Relaxed structures from a DFT study of gaseous SnCl2(NEt2); name: dichloro(diethylamido)tin

They can include metastable forms and fragments. An ion may have rearranged or come apart. Learned potentials proposed many of the starting structures.

The neutral form of SnCl2(NEt2) (4 C, 2 Cl, 10 H, 1 N and 1 Sn atoms, doublet), relaxed in ωB97X-D3(BJ):
18
pbc="F F F"
Sn 1.667 1.158 -1.489
Cl -0.087 1.861 -2.97
Cl 1.144 2.653 0.33
C -2.022 0.769 -0.123
C -1.227 -0.372 -0.778
N 0.171 -0.281 -0.426
C 0.554 -1.02 0.753
C 2.027 -0.903 1.113
H -1.95 0.727 0.974
H -1.645 1.743 -0.462
H -3.08 0.675 -0.41
H -1.629 -1.351 -0.463
H -1.309 -0.277 -1.871
H 0.264 -2.078 0.593
H -0.083 -0.664 1.587
H 2.668 -1.272 0.298
H 2.297 0.14 1.335
H 2.24 -1.507 2.008

The cation of SnCl2(NEt2) (4 C, 2 Cl, 10 H, 1 N and 1 Sn atoms, charge +1, singlet), relaxed in ωB97X-D3(BJ):
18
pbc="F F F"
Sn 1.335 3.428 -2.277
Cl -0.584 2.19 -2.923
Cl 1.753 2.07 -0.365
C -1.724 0.64 0.232
C -0.33 -0.747 -1.136
N -0.61 -0.297 0.018
C 0.171 -0.615 1.242
C 1.373 -1.508 1.022
H -2.382 0.232 1.01
H -1.297 1.595 0.568
H -2.274 0.787 -0.704
H 0.52 -1.418 -1.269
H -0.94 -0.45 -1.993
H -0.55 -1.066 1.941
H 0.469 0.362 1.65
H 1.095 -2.503 0.64
H 2.111 -1.043 0.35
H 1.865 -1.659 1.993

The anion of SnCl2(NEt2) (4 C, 2 Cl, 10 H, 1 N and 1 Sn atoms, charge -1, singlet), relaxed in ωB97X-D3(BJ):
18
pbc="F F F"
Sn 1.521 1.138 -1.354
Cl -0.148 2.048 -2.946
Cl 1.122 2.77 0.522
C -2.032 0.609 -0.131
C -1.147 -0.398 -0.878
N 0.269 -0.351 -0.56
C 0.543 -0.772 0.801
C 2.029 -1.012 1.06
H -2.009 0.444 0.959
H -1.685 1.635 -0.324
H -3.082 0.525 -0.465
H -1.525 -1.427 -0.678
H -1.267 -0.227 -1.959
H -0.007 -1.719 0.999
H 0.18 -0.043 1.557
H 2.449 -1.708 0.315
H 2.603 -0.073 1.015
H 2.184 -1.437 2.067

The neutral form of SnCl(NEt2) (4 C, 1 Cl, 10 H, 1 N and 1 Sn atoms, singlet), relaxed in ωB97X-D3(BJ):
17
pbc="F F F"
Sn -0.116 1.543 2.228
Cl 1.306 3.249 1.375
C 2.021 -0.054 -0.636
C 0.647 0.616 -0.646
N -0.101 0.389 0.587
C -0.849 -0.865 0.639
C -2.139 -0.849 -0.182
H 2.645 0.376 0.163
H 2.54 0.098 -1.597
H 1.941 -1.139 -0.463
H 0.774 1.698 -0.79
H 0.057 0.252 -1.506
H -0.205 -1.701 0.309
H -1.102 -1.082 1.693
H -2.656 -1.82 -0.117
H -1.941 -0.645 -1.245
H -2.821 -0.067 0.189

The cation of SnCl(NEt2) (4 C, 1 Cl, 10 H, 1 N and 1 Sn atoms, charge +1, doublet), relaxed in ωB97X-D3(BJ):
17
pbc="F F F"
Sn 2.202 0.224 0.345
Cl 2.322 -0.265 -1.918
C 0.313 -2.319 0.751
C -0.665 -1.261 0.263
N -0.03 0.028 0.135
C -0.826 1.156 -0.282
C -0.007 2.439 -0.301
H 1.133 -2.47 0.027
H -0.186 -3.292 0.859
H 0.724 -2.061 1.742
H -1.089 -1.526 -0.726
H -1.533 -1.156 0.941
H -1.235 0.923 -1.285
H -1.702 1.233 0.389
H 0.392 2.675 0.7
H -0.628 3.293 -0.605
H 0.816 2.378 -1.034

The anion of SnCl(NEt2) (4 C, 1 Cl, 10 H, 1 N and 1 Sn atoms, charge -1, doublet), relaxed in ωB97X-D3(BJ):
17
pbc="F F F"
Sn 0.97 -0.61 -2.236
Cl -1.376 -1.588 -2.357
C 0.882 -2.035 0.893
C 0.182 -0.685 0.775
N 0.75 0.142 -0.271
C 0.333 1.527 -0.17
C -1.166 1.795 -0.376
H 0.749 -2.623 -0.03
H 0.466 -2.621 1.732
H 1.964 -1.9 1.053
H -0.904 -0.874 0.631
H 0.274 -0.15 1.748
H 0.63 1.935 0.825
H 0.895 2.11 -0.921
H -1.49 1.399 -1.352
H -1.383 2.878 -0.339
H -1.777 1.301 0.397
